Relaxed structures from a DFT study of these cases:
- Ge on Zn's site with added H near the interface of amorphous HfO2 on amorphous InGaZn4O7
- Ge on Zn's site near the interface of amorphous HfO2 on amorphous InGaZn4O7

They can include metastable forms and reference structures, such as a clean host or a free molecule. Learned potentials proposed many of the starting structures, and made any amorphous part.

A periodic cell (Ga11GeHHf40In11O157Zn43, charge +2, net moment 1 μB), relaxed in r2SCAN:
264
Lattice="11 0 0 0 11 0 0 0 26.5684" pbc="T T T"
O 4.393 8.618 0.094
O 2.947 6.48 0.625
O 10.957 7.121 0.561
In 1.499 2.528 0.832
O 6.772 8.974 0.9
O 9.716 9.495 0.9
Zn 0.141 10.805 1.024
Zn 7.311 7.106 1.093
O 6.149 5.54 1.322
Zn 2.826 8.386 1.344
Zn 5.887 1.804 1.435
O 1.322 4.49 1.464
O 1.839 9.976 1.483
O 5.164 10.987 1.517
In 7.985 10.524 1.565
Zn 4.388 6.009 1.929
O 10.865 1.588 1.993
Zn 3.315 0.06 2.135
Zn 10.173 7.93 2.181
O 7.789 1.453 2.287
O 2.614 1.857 2.481
Zn 5.529 9.182 2.464
O 8.893 4.135 2.626
Ga 9.299 2.371 2.71
O 5.409 3.201 2.669
Zn 6.916 4.352 2.672
O 8.415 7.245 2.767
O 4.23 7.835 2.791
Zn 1.452 5.189 3.214
O 3.43 5.464 3.622
O 7.042 9.97 3.579
Zn 0.965 1.842 3.714
In 3.696 3.223 3.742
O 0.092 6.508 3.667
O 10.243 9.162 3.94
O 3.978 10.541 3.992
In 9.031 5.681 4.088
Zn 8.163 8.614 4.344
Zn 5.757 0.232 4.379
O 1.686 3.535 4.432
O 9.942 1.878 4.457
Ga 3.662 7.152 4.466
O 7.081 4.839 4.605
O 2.178 8.344 4.637
Zn 10.109 10.95 4.646
Ga 0.388 7.938 4.797
O 1.287 0.339 5.147
O 4.919 2.035 5.09
Ga 2.716 10.046 5.168
Zn 6.275 3.346 5.441
O 8.207 7.182 5.644
O 4.983 7.405 5.703
Zn 0.974 4.616 5.917
O 9.993 4.925 5.851
Zn 9.511 3.029 6.039
Zn 6.471 6.153 5.982
O 8.975 10.541 6.152
O 2.201 5.997 6.427
O 6.008 10.836 6.391
O 0 7.918 6.594
Ga 1.178 1.304 6.735
O 7.736 2.433 6.718
Zn 4.539 1.168 6.765
Zn 5.309 8.991 6.764
Ga 7.668 0.536 6.924
O 0.361 2.907 6.943
O 5.391 4.581 6.865
O 3.335 9.702 6.896
In 9.412 6.527 7.279
Zn 10.13 9.557 7.331
Zn 3.727 5.341 7.413
O 2.788 1.203 7.683
Zn 1.744 7.372 7.734
O 0.359 0.082 7.872
O 7.704 5.484 8.052
O 5.29 2.045 8.398
In 6.653 3.653 8.361
O 6.287 8.307 8.36
Ga 2.556 10.335 8.536
O 7.704 0.234 8.746
Zn 0.692 3.881 8.664
O 10.768 5.617 8.708
O 9.252 8.37 8.693
O 2.625 4.183 8.84
O 3.508 6.833 8.884
O 1.465 8.842 8.974
Zn 3.468 2.495 9.077
Zn 5.807 0.486 9.348
Zn 4.575 8.311 9.467
O 4.256 10.24 9.512
Ga 0.321 0.841 9.575
In 6.719 6.45 9.601
In 7.566 9.321 9.833
O 10.973 2.56 9.877
O 5.381 4.86 10.021
O 1.983 0.272 10.218
In 10.689 8.834 10.18
O 7.392 3.084 10.386
In 3.348 5.41 10.442
Ga 10.239 5.784 10.427
O 10.033 10.861 10.391
Zn 8.196 1.29 10.498
O 4.005 2.255 10.946
O 8.427 6.099 10.877
O 5.993 7.966 10.887
O 6.725 0.014 11.076
O 0.441 7.075 11.111
H 1.554 10.194 11.243
In 3.828 0.177 11.435
Zn 5.624 3.361 11.353
O 8.857 8.86 11.491
Zn 8.362 4.238 11.659
O 10.37 4.488 11.715
Zn 10.755 2.586 11.821
Ge 1.982 7.814 11.92
O 1.23 9.568 11.976
O 2.234 4.613 12.081
O 3.72 6.816 12.184
O 9.069 1.562 12.315
Zn 9.452 10.589 12.275
Zn 2.679 2.664 12.408
Zn 8.312 7.335 12.551
O 4.734 9.745 12.634
Ga 5.173 7.941 12.656
Zn 6.473 10.767 13.004
O 0.992 1.813 13.056
O 5.155 4.004 13.137
Zn 0.465 5.444 13.083
O 3.779 1.021 13.368
O 6.581 7.008 13.437
O 1.45 7.292 13.544
O 8.174 4.093 13.574
Zn 3.486 5.096 13.607
O 6.569 1.613 13.803
O 9.648 6.628 13.809
Ga 8.301 2.264 13.916
O 10.207 9.989 13.916
Zn 0.956 10.99 13.895
Zn 6.468 5.067 14.023
Zn 10.729 8.146 14.342
O 7.242 9.582 14.308
O 2.966 3.214 14.399
O 10.948 4.306 14.642
Zn 4.074 10.322 14.585
Hf 4.843 2.284 14.682
O 4.568 8.233 14.683
O 2.176 9.795 14.868
Hf 1.165 2.768 15.062
O 9.361 1.516 15.215
Hf 9.274 5.273 15.355
O 3.069 5.807 15.382
Hf 2.608 7.777 15.387
Hf 8.801 10.284 15.471
O 7.282 5.905 15.626
Hf 6.553 7.856 15.557
O 1.011 0.947 15.73
O 4.769 0.702 15.987
O 5.14 3.833 15.988
O 0.673 7.724 16.036
O 8.534 8.31 16.13
O 8.218 3.747 16.207
O 7.573 0.446 16.579
O 10.405 9.904 16.619
O 1.875 3.405 16.846
O 5.345 6.575 16.987
O 5.919 9.108 17.035
Hf 1.417 10.336 16.962
Hf 3.411 4.75 17.12
O 9.794 5.986 17.124
O 2.961 8.811 17.105
Hf 8.77 2.078 17.24
Hf 6.623 4.712 17.384
Hf 10.255 7.954 17.519
Hf 5.844 0.095 17.676
O 10.245 3.488 18.073
O 2.023 0.752 18.169
Hf 4.489 7.94 18.194
O 10.18 0.971 18.288
O 7.255 2.871 18.317
O 2.981 6.299 18.34
Hf 0.917 2.339 18.549
O 4.888 4.289 18.471
O 0.603 9.244 18.613
O 7.674 5.836 18.729
O 8.869 8.659 18.925
O 4.686 9.921 18.95
O 7.451 0.286 19.036
O 5.102 1.526 19.205
Hf 9.561 5.125 19.192
O 0.196 6.708 19.207
O 2.288 3.848 19.258
Hf 9.298 10.63 19.608
O 5.629 7.44 19.824
Hf 4.177 3.274 20.085
Hf 1.784 5.682 20.129
Hf 7.181 2.023 20.327
Hf 7.672 7.707 20.275
O 8.628 3.655 20.384
O 0.589 2.033 20.52
Hf 1.13 8.877 20.47
Hf 4.367 0.018 20.567
O 2.408 10.392 20.65
O 2.708 7.573 20.684
O 10.911 4.684 20.776
O 8.951 1.156 20.854
O 8.949 6.406 20.942
O 10.842 10.378 21.033
O 5.885 3.456 21.107
O 3.344 1.732 21.172
O 3.547 4.997 21.227
O 8.318 9.534 21.273
O 6.152 0.559 21.457
Hf 9.972 2.774 21.596
Hf 4.692 7.37 21.681
Hf 1.583 0.832 21.879
O 4.735 9.448 21.851
O 10.954 7.955 22.043
O 6.72 7.969 22.148
O 1.386 5.898 22.334
Hf 10.171 5.917 22.5
O 7.847 2.559 22.673
O 5.729 5.893 22.668
Hf 6.612 10.026 22.686
O 1.667 3.135 22.887
Hf 9.928 9.874 22.88
O 10.818 1.149 22.979
Hf 6.512 4.076 22.989
O 1.502 9.713 23.001
Hf 2.877 4.582 23.143
O 10.277 3.955 23.242
O 3.582 7.375 23.373
O 8.256 5.486 23.455
Hf 1.541 7.679 23.46
O 8.291 10.887 23.546
O 4.592 3.471 23.628
O 2.443 0.935 23.769
O 8.863 8.254 23.77
Hf 7.109 7.09 24.098
O 5.71 0.62 24.254
Hf 0.467 2.485 24.521
O 10.955 6.726 24.49
O 6.08 8.915 24.484
Hf 7.742 1.498 24.642
O 2.441 5.694 24.811
O 10.738 9.723 24.8
Hf 4.063 1.873 24.871
Zn 9.092 4.16 24.933
O 7.145 3.566 24.981
Hf 1.825 10.431 24.999
O 9.511 2.106 25.15
O 5.607 6.124 25.264
O 2.116 8.416 25.286
Hf 3.915 7.158 25.442
O 2.358 2.954 25.52
Hf 9.848 8.105 25.658
O 3.644 0.035 25.805
O 10.945 4.127 25.763
O 8.185 7.01 25.914
O 0.822 0.907 26.039
Hf 5.554 10.193 26.046
O 7.279 0.389 26.307
Zn 5.883 4.402 26.266
O 5.047 2.632 26.428
Hf 1.086 5.653 26.388

A periodic cell (Ga11GeHHf40In11O157Zn43, charge +3), relaxed in r2SCAN:
264
Lattice="11 0 0 0 11 0 0 0 26.5684" pbc="T T T"
O 4.379 8.603 0.117
O 2.917 6.497 0.65
O 10.897 7.144 0.575
In 1.526 2.533 0.838
O 6.742 8.997 0.934
O 9.698 9.531 0.882
Zn 7.288 7.131 1.124
Zn 0.161 10.81 1.053
O 6.134 5.564 1.311
Zn 2.839 8.391 1.433
Zn 5.852 1.813 1.48
O 1.32 4.488 1.483
O 5.14 10.993 1.536
O 1.832 9.973 1.554
In 7.967 10.541 1.588
O 10.866 1.611 1.982
Zn 4.378 6.009 1.965
Zn 3.303 0.063 2.197
Zn 10.134 7.961 2.204
O 7.778 1.479 2.266
O 2.618 1.87 2.492
Zn 5.523 9.185 2.538
O 5.358 3.267 2.62
O 8.87 4.147 2.632
Ga 9.291 2.385 2.718
Zn 6.896 4.373 2.69
O 8.384 7.265 2.783
O 4.238 7.821 2.847
Zn 1.442 5.184 3.247
O 3.423 5.45 3.634
O 0.074 6.511 3.648
O 7.04 9.991 3.604
Zn 0.951 1.85 3.717
In 3.703 3.229 3.781
O 10.216 9.172 3.93
O 3.979 10.549 4.038
In 9.018 5.697 4.1
Zn 8.155 8.647 4.413
Zn 5.763 0.218 4.453
O 9.924 1.875 4.466
O 1.688 3.535 4.454
Ga 3.649 7.102 4.545
O 7.069 4.86 4.625
O 2.164 8.325 4.586
Zn 10.081 10.946 4.698
Ga 0.367 7.948 4.773
O 1.249 0.295 5.103
O 4.989 2.045 5.073
Ga 2.695 10.014 5.169
Zn 6.329 3.354 5.479
O 8.22 7.187 5.667
O 5.005 7.394 5.745
O 10.005 4.928 5.835
Zn 0.993 4.664 5.944
Zn 9.517 3.036 6.069
Zn 6.48 6.133 6.068
O 8.915 10.46 6.167
O 2.297 6.047 6.38
O 5.971 10.82 6.459
O 0.038 7.925 6.578
Ga 1.162 1.295 6.674
Zn 4.631 1.29 6.807
O 7.736 2.402 6.769
O 0.394 2.918 6.913
O 5.347 4.518 6.903
Zn 5.288 8.96 6.859
O 3.205 9.463 6.898
Ga 7.655 0.491 6.988
In 9.428 6.538 7.286
Zn 10.144 9.533 7.376
O 2.821 1.129 7.492
Zn 3.688 5.28 7.486
Zn 1.981 7.66 7.503
O 0.24 0.152 7.809
O 7.625 5.503 8.005
In 6.616 3.627 8.408
O 5.228 2.038 8.533
O 6.264 8.318 8.467
Ga 2.591 10.4 8.49
O 10.637 5.44 8.64
Zn 0.674 3.795 8.678
O 7.679 0.209 8.814
O 9.357 8.354 8.773
O 2.611 4.099 8.896
O 1.487 8.944 8.933
O 3.506 6.869 8.975
Zn 3.318 2.314 9.194
Zn 5.808 0.495 9.518
Ga 0.236 0.851 9.524
O 4.238 10.31 9.48
In 6.654 6.447 9.585
Zn 4.533 8.385 9.699
O 10.747 2.548 9.839
H 1.102 6.84 9.939
In 7.664 9.282 9.873
O 2.033 0.642 9.972
O 5.359 4.841 10.096
Ga 10.135 5.679 10.347
In 10.864 8.896 10.314
O 7.367 3.014 10.431
In 3.32 5.416 10.466
O 10.015 10.879 10.453
Zn 8.233 1.24 10.556
O 0.568 6.882 10.753
O 8.373 6.02 10.857
O 6.082 7.933 10.987
O 4.016 2.124 11.097
O 6.766 10.912 11.195
Zn 5.597 3.293 11.368
In 3.526 0.048 11.451
O 8.978 8.776 11.525
Zn 8.356 4.163 11.668
O 10.371 4.456 11.702
Zn 10.692 2.516 11.792
O 3.859 9.044 11.876
O 1.239 9.44 11.896
O 2.223 4.497 12.02
Zn 2.566 2.617 12.292
O 3.646 6.705 12.321
Zn 9.354 10.526 12.345
O 9.067 1.509 12.443
Zn 8.34 7.256 12.508
Ge 2.378 8.259 12.617
Ga 5.184 7.796 12.659
O 0.988 1.621 12.932
Zn 0.583 5.31 13.013
Zn 6.395 10.954 13.126
O 5.179 3.944 13.186
O 4.413 0.423 13.389
O 6.65 6.935 13.438
Zn 3.507 4.992 13.485
O 8.266 4.088 13.582
O 1.37 7.062 13.551
Zn 1.029 10.694 13.649
O 9.614 6.572 13.846
O 6.713 1.728 14.016
Zn 6.547 5.011 13.989
O 10.232 9.911 13.963
Ga 8.456 2.297 14.083
O 2.402 9.231 14.19
O 2.937 2.799 14.266
Zn 10.742 8.044 14.301
O 7.304 9.645 14.266
O 0.017 4.151 14.571
O 4.727 8.225 14.571
Hf 4.874 2.261 14.691
Zn 4.098 10.152 14.945
Hf 1.061 2.442 14.993
O 3.03 5.582 15.222
O 9.721 1.619 15.315
Hf 9.358 5.17 15.307
O 1.372 0.501 15.469
Hf 6.677 7.847 15.474
Hf 8.877 10.275 15.494
O 7.363 5.855 15.592
Hf 2.579 7.532 15.56
O 5.04 3.809 16.035
O 4.737 0.789 16.088
O 0.696 7.824 16.065
O 8.592 8.344 16.133
O 8.201 3.67 16.163
O 7.634 0.561 16.465
O 1.794 3.235 16.727
O 3.1 9.2 16.775
O 10.389 9.945 16.79
O 5.963 9.255 16.908
Hf 3.308 4.663 17.019
O 5.617 6.75 16.954
O 9.793 5.996 17.074
Hf 1.409 10.37 17.144
Hf 8.743 2.104 17.343
Hf 6.615 4.813 17.345
O 3.046 6.687 17.504
Hf 5.895 0.206 17.631
Hf 10.256 7.935 17.564
Hf 4.599 8.106 18.018
O 10.194 3.551 18.138
O 1.98 0.854 18.231
O 10.248 1.034 18.326
O 7.247 3.045 18.359
O 4.796 4.528 18.441
Hf 0.87 2.453 18.59
O 7.659 5.925 18.734
O 0.729 9.116 18.692
O 7.553 0.51 18.917
O 8.88 8.7 18.94
O 4.724 10.043 18.891
O 2.235 4.098 19.096
O 5.128 1.646 19.182
Hf 9.492 5.169 19.224
O 0.143 6.601 19.188
Hf 9.295 10.684 19.629
O 5.549 7.548 19.754
Hf 4.173 3.409 20.047
Hf 7.158 2.125 20.347
Hf 7.622 7.755 20.258
Hf 1.577 5.643 20.359
Hf 4.353 0.136 20.512
O 8.579 3.719 20.453
O 0.552 2.164 20.556
O 2.645 7.482 20.633
Hf 1.185 8.945 20.598
O 2.411 10.491 20.661
O 8.926 1.209 20.874
O 10.801 4.726 20.89
O 8.883 6.472 20.979
O 10.816 10.425 21.034
O 3.294 1.857 21.067
O 5.839 3.551 21.101
O 8.258 9.601 21.234
O 3.391 4.908 21.295
O 6.13 0.618 21.412
Hf 9.905 2.822 21.674
Hf 4.638 7.447 21.656
O 4.688 9.522 21.797
Hf 1.569 0.949 21.884
O 10.949 7.937 22.042
O 6.662 8.035 22.129
O 1.311 5.857 22.449
O 5.672 5.94 22.585
Hf 10.028 5.995 22.617
O 7.77 2.597 22.678
Hf 6.544 10.088 22.675
O 1.574 3.082 22.904
Hf 9.885 9.891 22.875
O 10.799 1.152 23.012
Hf 6.458 4.138 23.018
O 1.5 9.665 22.95
Hf 2.802 4.519 23.237
O 10.188 3.998 23.323
O 3.536 7.401 23.362
O 8.154 5.512 23.479
Hf 1.492 7.66 23.522
O 8.254 10.895 23.547
O 4.558 3.487 23.646
O 2.539 0.884 23.692
O 8.861 8.215 23.714
Hf 7.037 7.148 24.091
O 5.688 0.636 24.219
O 10.889 6.734 24.542
O 6.037 8.955 24.475
Hf 0.383 2.498 24.581
Hf 7.683 1.502 24.665
O 2.381 5.726 24.846
O 10.726 9.713 24.759
Hf 4.064 1.857 24.877
Hf 1.826 10.444 24.945
O 7.121 3.583 25.006
Zn 9.038 4.156 25.027
O 9.458 2.093 25.192
O 5.556 6.109 25.209
O 2.1 8.448 25.303
O 2.33 2.968 25.468
Hf 3.875 7.163 25.462
Hf 9.799 8.143 25.687
O 3.619 0.033 25.812
O 10.9 4.135 25.821
O 8.113 7.088 25.902
O 0.83 0.906 26.014
Hf 5.522 10.185 26.098
O 7.249 0.375 26.3
Zn 5.857 4.408 26.3
O 5.042 2.616 26.424
Hf 1.045 5.674 26.451

A periodic cell (Ga11GeHHf40In11O157Zn43, charge +3), relaxed in r2SCAN:
264
Lattice="11 0 0 0 11 0 0 0 26.5684" pbc="T T T"
O 4.411 8.614 0.097
O 2.963 6.474 0.626
O 10.956 7.123 0.555
In 1.501 2.529 0.845
O 6.785 8.985 0.907
O 9.725 9.502 0.893
Zn 0.158 10.803 1.036
Zn 7.319 7.116 1.093
O 6.163 5.552 1.306
Zn 2.854 8.384 1.366
Zn 5.877 1.811 1.458
O 1.314 4.491 1.477
O 1.867 9.982 1.459
O 5.166 10.99 1.518
In 7.992 10.536 1.567
Zn 4.4 5.992 1.941
O 10.86 1.589 2.01
Zn 3.325 0.064 2.16
Zn 10.153 7.924 2.177
O 7.787 1.462 2.284
O 2.616 1.86 2.495
Zn 5.54 9.18 2.471
O 5.371 3.258 2.616
O 8.884 4.141 2.649
Ga 9.292 2.38 2.728
Zn 6.911 4.367 2.677
O 8.405 7.244 2.778
O 4.249 7.826 2.806
Zn 1.451 5.18 3.234
O 3.428 5.457 3.625
O 7.03 9.972 3.593
Zn 0.962 1.838 3.716
O 0.076 6.492 3.678
In 3.704 3.224 3.759
O 10.209 9.159 3.949
O 3.967 10.567 4.031
In 9.03 5.687 4.111
Zn 5.764 0.196 4.447
Zn 8.142 8.612 4.361
O 9.917 1.891 4.485
O 1.69 3.524 4.463
Ga 3.661 7.136 4.483
O 7.077 4.86 4.619
O 2.162 8.331 4.572
Zn 10.043 10.956 4.642
Ga 0.374 7.939 4.787
O 1.216 0.286 5.101
O 4.997 2.044 5.059
Ga 2.683 10.025 5.156
Zn 6.32 3.36 5.459
O 8.21 7.185 5.668
O 4.989 7.409 5.718
Zn 0.986 4.635 5.945
O 9.989 4.932 5.895
Zn 6.462 6.155 6.014
Zn 9.487 3.033 6.078
O 8.852 10.536 6.122
O 2.238 6.027 6.406
O 5.961 10.84 6.497
O 0.027 7.936 6.598
Ga 1.11 1.298 6.662
Zn 4.602 1.306 6.779
O 7.705 2.438 6.796
Zn 5.262 8.974 6.831
O 5.344 4.555 6.877
O 3.216 9.481 6.88
Ga 7.63 0.541 7.021
O 0.349 2.921 6.954
Zn 10.072 9.556 7.219
In 9.406 6.522 7.303
O 2.789 1.136 7.435
Zn 3.685 5.307 7.451
Zn 1.95 7.591 7.587
O 0.172 0.145 7.796
O 7.642 5.504 8.067
In 6.563 3.669 8.404
Ga 2.614 10.427 8.442
O 5.192 2.058 8.515
O 6.209 8.309 8.46
O 9.21 8.397 8.628
Zn 0.569 3.842 8.707
O 10.748 5.653 8.787
O 7.735 0.272 8.87
O 2.526 4.068 8.897
O 3.479 6.836 8.919
O 1.545 8.97 8.964
Zn 3.277 2.309 9.197
Zn 5.724 0.541 9.533
Ga 0.244 0.858 9.493
O 4.217 10.308 9.491
In 6.645 6.451 9.623
Zn 4.464 8.358 9.642
O 10.646 2.519 9.833
O 2.058 0.714 9.895
In 7.515 9.311 9.851
In 10.738 8.721 9.995
O 5.291 4.87 10.052
In 3.208 5.374 10.42
O 7.3 3.148 10.451
Ga 10.274 5.826 10.504
Zn 8.037 1.37 10.579
O 10.538 10.68 10.676
O 8.443 6.134 10.881
O 5.999 7.941 10.994
O 3.988 2.128 11.105
O 0.776 7.192 11.075
O 6.688 10.934 11.172
Zn 5.519 3.37 11.383
O 8.885 8.812 11.408
In 3.389 10.996 11.467
H 0.738 10.205 11.585
Zn 8.348 4.285 11.655
O 10.379 4.5 11.732
O 3.638 8.889 11.71
Zn 10.706 2.549 11.785
O 2.1 4.532 12.107
Ge 2.127 7.972 12.089
O 3.567 6.58 12.206
O 1.453 9.827 12.181
Zn 9.312 10.54 12.233
O 9.031 1.524 12.297
Zn 2.563 2.655 12.287
Zn 8.251 7.357 12.548
Ga 5.023 7.756 12.624
O 0.964 1.738 12.999
Zn 0.493 5.426 13.117
Zn 6.294 10.91 13.089
O 5.131 4.001 13.188
O 4.341 0.365 13.314
O 6.523 6.959 13.452
O 8.217 4.117 13.569
Zn 3.446 5.016 13.581
O 1.48 7.388 13.621
O 9.655 6.624 13.782
O 6.638 1.713 13.889
Ga 8.367 2.297 13.944
O 10.135 9.95 13.871
Zn 6.481 5.024 14.049
Zn 0.886 10.905 13.95
O 7.167 9.605 14.236
O 3.01 2.858 14.255
Zn 10.702 8.142 14.371
O 4.486 8.303 14.461
O 10.965 4.277 14.65
Hf 4.901 2.285 14.733
Zn 4.048 10.261 14.918
Hf 1.165 2.698 15.018
O 2.133 9.76 15.015
O 9.417 1.502 15.214
Hf 9.282 5.257 15.343
O 3.027 5.722 15.343
Hf 8.747 10.265 15.423
Hf 2.554 7.707 15.505
Hf 6.519 7.844 15.504
O 7.288 5.889 15.641
O 0.975 0.916 15.725
O 5.146 3.809 15.993
O 4.736 0.765 16.081
O 0.644 7.625 16.064
O 8.455 8.305 16.085
O 8.241 3.711 16.183
O 7.558 0.462 16.524
O 10.373 9.834 16.549
O 1.919 3.357 16.756
O 5.284 6.64 16.884
O 5.809 9.161 16.904
Hf 1.36 10.35 17.015
Hf 3.406 4.73 17.141
O 9.761 5.978 17.125
O 2.924 8.834 17.182
Hf 8.791 2.046 17.252
Hf 6.661 4.698 17.395
Hf 10.199 7.946 17.528
Hf 5.876 0.128 17.697
O 10.259 3.475 18.074
O 2.063 0.771 18.155
O 10.257 0.938 18.23
Hf 4.503 7.963 18.192
O 7.29 2.907 18.32
O 2.966 6.331 18.261
Hf 0.949 2.352 18.527
O 4.916 4.325 18.466
O 7.67 5.834 18.727
O 0.47 9.304 18.658
O 8.797 8.678 18.877
O 7.547 0.363 18.975
O 4.79 9.917 18.971
O 5.135 1.536 19.194
O 2.334 3.887 19.156
Hf 9.57 5.123 19.192
O 0.201 6.735 19.182
Hf 9.366 10.62 19.599
O 5.644 7.437 19.808
Hf 4.207 3.285 20.081
Hf 1.795 5.698 20.107
Hf 7.23 2.04 20.346
Hf 7.681 7.721 20.287
O 8.66 3.676 20.395
O 0.648 2.05 20.497
Hf 1.149 8.883 20.477
Hf 4.394 0.03 20.565
O 2.742 7.582 20.621
O 2.434 10.398 20.609
O 10.957 4.69 20.741
O 9.017 1.174 20.818
O 8.982 6.423 20.923
O 5.907 3.473 21.09
O 10.889 10.407 21.051
O 3.372 1.742 21.166
O 3.539 4.989 21.191
O 8.37 9.541 21.251
O 6.195 0.554 21.423
Hf 10.032 2.787 21.584
Hf 4.707 7.402 21.674
Hf 1.609 0.825 21.873
O 4.734 9.475 21.866
O 10.975 7.986 22.037
O 6.728 8.008 22.142
O 1.401 5.931 22.31
Hf 10.187 5.936 22.502
O 7.845 2.559 22.641
O 5.748 5.91 22.623
Hf 6.612 10.057 22.713
O 1.692 3.176 22.895
Hf 9.932 9.889 22.872
O 10.844 1.179 22.953
Hf 6.535 4.096 22.98
O 1.579 9.72 22.988
Hf 2.903 4.622 23.132
O 10.295 3.98 23.22
O 8.268 5.506 23.438
O 3.585 7.345 23.356
Hf 1.549 7.696 23.472
O 8.307 10.908 23.532
O 4.611 3.493 23.618
O 2.426 0.969 23.777
O 8.869 8.273 23.761
Hf 7.12 7.104 24.094
O 5.733 0.611 24.218
Hf 0.509 2.484 24.518
O 10.954 6.735 24.476
O 6.083 8.917 24.486
Hf 7.756 1.513 24.645
O 2.438 5.702 24.812
O 10.773 9.715 24.771
Hf 4.081 1.893 24.863
Zn 9.126 4.162 24.92
O 7.181 3.583 24.963
Hf 1.854 10.439 25.007
O 9.538 2.109 25.117
O 5.616 6.117 25.234
O 2.143 8.421 25.287
Hf 3.926 7.155 25.447
O 2.392 2.95 25.548
Hf 9.856 8.118 25.655
O 3.672 0.043 25.781
O 10.973 4.125 25.751
O 8.189 7.03 25.906
O 0.835 0.908 26.043
Hf 5.567 10.195 26.054
O 7.3 0.383 26.29
Zn 5.914 4.407 26.261
O 5.11 2.616 26.396
Hf 1.098 5.654 26.404
